Relaxed structures: Fm-3m Ca(111) on P21/m MoTe2(001)

10 cells of Ca(111) on 6 of MoTe2(001), with [1-21] along [010]; the film is strained by +2.8% and −3.3% in the plane and +0.1% along its normal. The learned potential PET-MAD placed the film on the substrate, for up to three pairs of terminations. DFT then relaxed up to 6 Å on each side of the interface, with the rest of the substrate held and the rest of the film rigid, and the same atoms of each slab alone.

The interface (Ca40Mo24Te48), relaxed in r2SCAN+rVV10:
112
Lattice="6.9945 0 0 0 18.9923 0 0 0 35.84" pbc="T T F"
Te 0.879 5.041 6.528
Te 4.376 5.041 6.528
Te 0.879 11.372 6.528
Te 4.376 11.372 6.528
Te 0.879 17.703 6.528
Te 4.376 17.703 6.528
Te 2.625 1.897 7.098
Te 6.122 1.897 7.098
Te 2.625 8.228 7.098
Te 6.122 8.228 7.098
Te 2.625 14.559 7.098
Te 6.122 14.559 7.098
Mo 2.627 4.376 8.479
Mo 6.124 4.376 8.479
Mo 2.627 10.707 8.479
Mo 6.124 10.707 8.479
Mo 2.627 17.038 8.479
Mo 6.124 17.038 8.479
Mo 0.874 0.332 8.679
Mo 4.371 0.332 8.679
Mo 0.874 6.663 8.679
Mo 4.371 6.663 8.679
Mo 0.874 12.994 8.679
Mo 4.371 12.994 8.679
Te 0.876 2.803 10.028
Te 4.373 2.803 10.028
Te 0.876 9.134 10.028
Te 4.373 9.134 10.028
Te 0.876 15.465 10.028
Te 4.373 15.465 10.028
Te 2.623 5.999 10.628
Te 6.12 5.999 10.628
Te 2.623 12.33 10.628
Te 6.12 12.33 10.628
Te 2.623 18.66 10.628
Te 6.12 18.66 10.628
Te 6.161 3.348 13.656
Te 2.597 3.396 13.71
Te 2.639 9.685 13.661
Te 6.141 9.751 13.729
Te 6.068 16.05 13.674
Te 2.646 16.063 13.705
Te 0.857 0.191 14.15
Te 4.388 6.524 14.145
Te 4.358 12.864 14.143
Te 4.365 0.319 14.334
Te 0.866 6.652 14.319
Te 0.901 12.982 14.317
Mo 4.437 4.006 15.595
Mo 0.823 4.093 15.649
Mo 0.973 10.403 15.642
Mo 4.313 10.384 15.635
Mo 0.832 16.672 15.603
Mo 4.385 16.759 15.672
Mo 2.398 1.73 15.788
Mo 6.316 1.728 15.797
Mo 2.822 8.048 15.784
Mo 5.917 8.079 15.794
Mo 2.835 14.409 15.798
Mo 5.923 14.39 15.773
Te 2.669 5.552 17.109
Te 6.058 5.641 17.108
Te 6.109 11.916 17.051
Te 2.549 18.271 17.076
Te 2.666 11.972 17.191
Te 6.162 18.238 17.212
Te 0.866 14.968 17.642
Te 4.367 2.318 17.651
Te 0.89 8.66 17.662
Te 0.84 2.537 17.872
Te 4.345 8.822 17.88
Te 4.381 15.153 17.881
Ca 6.161 0.942 19.94
Ca 2.691 6.802 19.907
Ca 6.229 4.623 20.002
Ca 2.539 10.452 19.951
Ca 6.041 12.473 20.036
Ca 6.285 16.308 20.04
Ca 2.56 14.099 20.091
Ca 2.786 17.952 20.108
Ca 2.758 2.958 20.243
Ca 6.193 8.467 20.279
Ca 1.328 0.949 23.205
Ca 1.307 4.794 23.227
Ca 4.777 6.591 23.218
Ca 4.764 10.458 23.208
Ca 1.271 12.32 23.209
Ca 4.799 14.296 23.227
Ca 4.855 18.07 23.239
Ca 4.873 2.817 23.283
Ca 1.349 8.551 23.285
Ca 1.324 16.12 23.252
Ca 3.502 0.95 26.439
Ca 0.005 2.85 26.439
Ca 3.502 4.749 26.439
Ca 0.005 6.648 26.439
Ca 3.502 8.547 26.439
Ca 0.005 10.447 26.439
Ca 3.502 12.346 26.439
Ca 0.005 14.245 26.439
Ca 3.502 16.144 26.439
Ca 0.005 18.043 26.439
Ca 5.656 0.952 29.542
Ca 2.159 2.851 29.542
Ca 5.656 4.75 29.542
Ca 2.159 6.649 29.542
Ca 5.656 8.549 29.542
Ca 2.159 10.448 29.542
Ca 5.656 12.347 29.542
Ca 2.159 14.246 29.542
Ca 5.656 16.146 29.542
Ca 2.159 18.045 29.542

The strained slab of Fm-3m Ca(111) alone (Ca40), relaxed in r2SCAN+rVV10:
40
Lattice="6.9945 0 0 0 18.9923 0 0 0 23.04" pbc="T T F"
Ca 6.137 0.968 6.728
Ca 2.641 2.868 6.729
Ca 6.138 4.767 6.728
Ca 2.638 6.666 6.725
Ca 6.135 8.566 6.725
Ca 2.637 10.465 6.726
Ca 6.134 12.364 6.727
Ca 2.637 14.263 6.727
Ca 6.135 16.162 6.727
Ca 2.639 18.061 6.727
Ca 1.325 0.965 9.91
Ca 4.824 2.865 9.91
Ca 1.326 4.763 9.91
Ca 4.821 6.663 9.908
Ca 1.322 8.561 9.908
Ca 4.82 10.461 9.909
Ca 1.323 12.36 9.909
Ca 4.821 14.26 9.909
Ca 1.324 16.159 9.909
Ca 4.822 18.059 9.909
Ca 3.493 0.96 13.123
Ca 6.99 2.859 13.123
Ca 3.493 4.759 13.123
Ca 6.99 6.658 13.123
Ca 3.493 8.557 13.123
Ca 6.99 10.456 13.123
Ca 3.493 12.356 13.123
Ca 6.99 14.255 13.123
Ca 3.493 16.154 13.123
Ca 6.99 18.053 13.123
Ca 5.647 0.962 16.227
Ca 2.15 2.861 16.227
Ca 5.647 4.76 16.227
Ca 2.15 6.659 16.227
Ca 5.647 8.559 16.227
Ca 2.15 10.458 16.227
Ca 5.647 12.357 16.227
Ca 2.15 14.256 16.227
Ca 5.647 16.156 16.227
Ca 2.15 18.055 16.227

The interface (Ca40Mo24Te48), relaxed in r2SCAN+rVV10:
112
Lattice="6.9945 0 0 0 18.9923 0 0 0 35.84" pbc="T T F"
Te 2.623 3.628 6.51
Te 6.12 3.628 6.51
Te 2.623 9.959 6.51
Te 6.12 9.959 6.51
Te 2.623 16.29 6.51
Te 6.12 16.29 6.51
Te 0.874 0.441 7.082
Te 4.371 0.441 7.082
Te 0.874 6.771 7.082
Te 4.371 6.771 7.082
Te 0.874 13.102 7.082
Te 4.371 13.102 7.082
Mo 0.876 4.297 8.458
Mo 4.373 4.297 8.458
Mo 0.876 10.628 8.458
Mo 4.373 10.628 8.458
Mo 0.876 16.959 8.458
Mo 4.373 16.959 8.458
Mo 2.621 2.01 8.661
Mo 6.118 2.01 8.661
Mo 2.621 8.34 8.661
Mo 6.118 8.34 8.661
Mo 2.621 14.671 8.661
Mo 6.118 14.671 8.661
Te 2.616 5.863 10.009
Te 6.113 5.863 10.009
Te 2.616 12.194 10.009
Te 6.113 12.194 10.009
Te 2.616 18.525 10.009
Te 6.113 18.525 10.009
Te 0.874 2.672 10.611
Te 4.372 2.672 10.611
Te 0.874 9.003 10.611
Te 4.372 9.003 10.611
Te 0.874 15.334 10.611
Te 4.372 15.334 10.611
Te 0.859 6.412 13.645
Te 4.319 12.761 13.613
Te 0.845 0.06 13.665
Te 4.413 0.059 13.671
Te 4.347 6.34 13.726
Te 0.887 12.687 13.697
Te 6.131 3.269 14.126
Te 6.09 9.6 14.115
Te 2.627 15.938 14.12
Te 2.595 3.148 14.305
Te 2.635 9.472 14.28
Te 6.126 15.815 14.294
Mo 2.506 5.709 15.64
Mo 6.191 5.745 15.628
Mo 2.7 12.025 15.618
Mo 6.003 12.109 15.572
Mo 2.626 18.441 15.581
Mo 6.133 18.356 15.643
Mo 0.659 1.718 15.771
Mo 4.579 1.735 15.757
Mo 4.574 8.036 15.771
Mo 0.674 8.077 15.752
Mo 1.09 14.379 15.752
Mo 4.177 14.397 15.758
Te 4.385 4.211 17.046
Te 0.819 10.583 17.048
Te 4.425 10.477 17.099
Te 0.95 16.823 17.051
Te 0.825 4.156 17.192
Te 4.33 16.883 17.162
Te 2.632 1.165 17.603
Te 2.602 7.489 17.623
Te 6.118 13.81 17.613
Te 2.659 13.582 17.841
Te 6.13 0.943 17.866
Te 6.15 7.327 17.87
Ca 0.963 5.758 19.935
Ca 0.809 9.447 19.884
Ca 4.306 15.26 19.9
Ca 0.929 2.123 20.042
Ca 4.282 11.58 19.971
Ca 4.183 18.912 20.03
Ca 4.468 3.804 20.074
Ca 0.695 17.284 20.063
Ca 4.285 7.776 20.239
Ca 0.74 13.336 20.237
Ca 6.437 0.138 23.211
Ca 2.976 1.952 23.226
Ca 6.507 3.901 23.231
Ca 2.98 5.763 23.217
Ca 6.509 7.647 23.246
Ca 2.909 9.608 23.205
Ca 6.412 11.422 23.2
Ca 6.399 15.287 23.213
Ca 2.926 17.149 23.191
Ca 2.971 13.391 23.262
Ca 1.644 0.081 26.429
Ca 5.142 1.98 26.429
Ca 1.644 3.88 26.429
Ca 5.142 5.779 26.429
Ca 1.644 7.678 26.429
Ca 5.142 9.577 26.429
Ca 1.644 11.476 26.429
Ca 5.142 13.376 26.429
Ca 1.644 15.275 26.429
Ca 5.142 17.174 26.429
Ca 3.798 0.083 29.532
Ca 0.301 1.982 29.532
Ca 3.798 3.881 29.532
Ca 0.301 5.78 29.532
Ca 3.798 7.68 29.532
Ca 0.301 9.579 29.532
Ca 3.798 11.478 29.532
Ca 0.301 13.377 29.532
Ca 3.798 15.276 29.532
Ca 0.301 17.176 29.532
